Relaxed structures from a DFT study of rutile TiO2; (101) film strained 50% of the way to the lattice of IrO2

They can include metastable forms, forms that only their symmetry keeps from distorting, and reference structures, such as a clean host or a free molecule. Many lattices were held, and may come from another functional. Learned potentials proposed many of the starting structures, and made any amorphous part.

A crystal, started in the rutile structure (TiO2), relaxed in PBEsol while clamped as a (101) film:
{"group": "P2_1/c", "cell": {"a": 2.944, "b": 4.533, "c": 5.462, "beta": 122.35}, "sites": [["O", "4e", 0.3092, 0.7001, 0.3085], ["Ti", "2a", 0, 0, 0]]}

A crystal, started in the rutile structure (TiO2), relaxed in r2SCAN+rVV10 while clamped as a (101) film:
{"group": "P2_1/c", "cell": {"a": 2.955, "b": 4.529, "c": 5.463, "beta": 122.52}, "sites": [["O", "4e", 0.309, 0.7001, 0.3085], ["Ti", "2a", 0, 0, 0]]}

A crystal, started in the rutile structure (TiO2), relaxed in LDA while clamped as a (101) film:
{"group": "P2_1/c", "cell": {"a": 2.923, "b": 4.496, "c": 5.421, "beta": 122.41}, "sites": [["O", "4e", 0.3092, 0.701, 0.3086], ["Ti", "2a", 0, 0, 0]]}
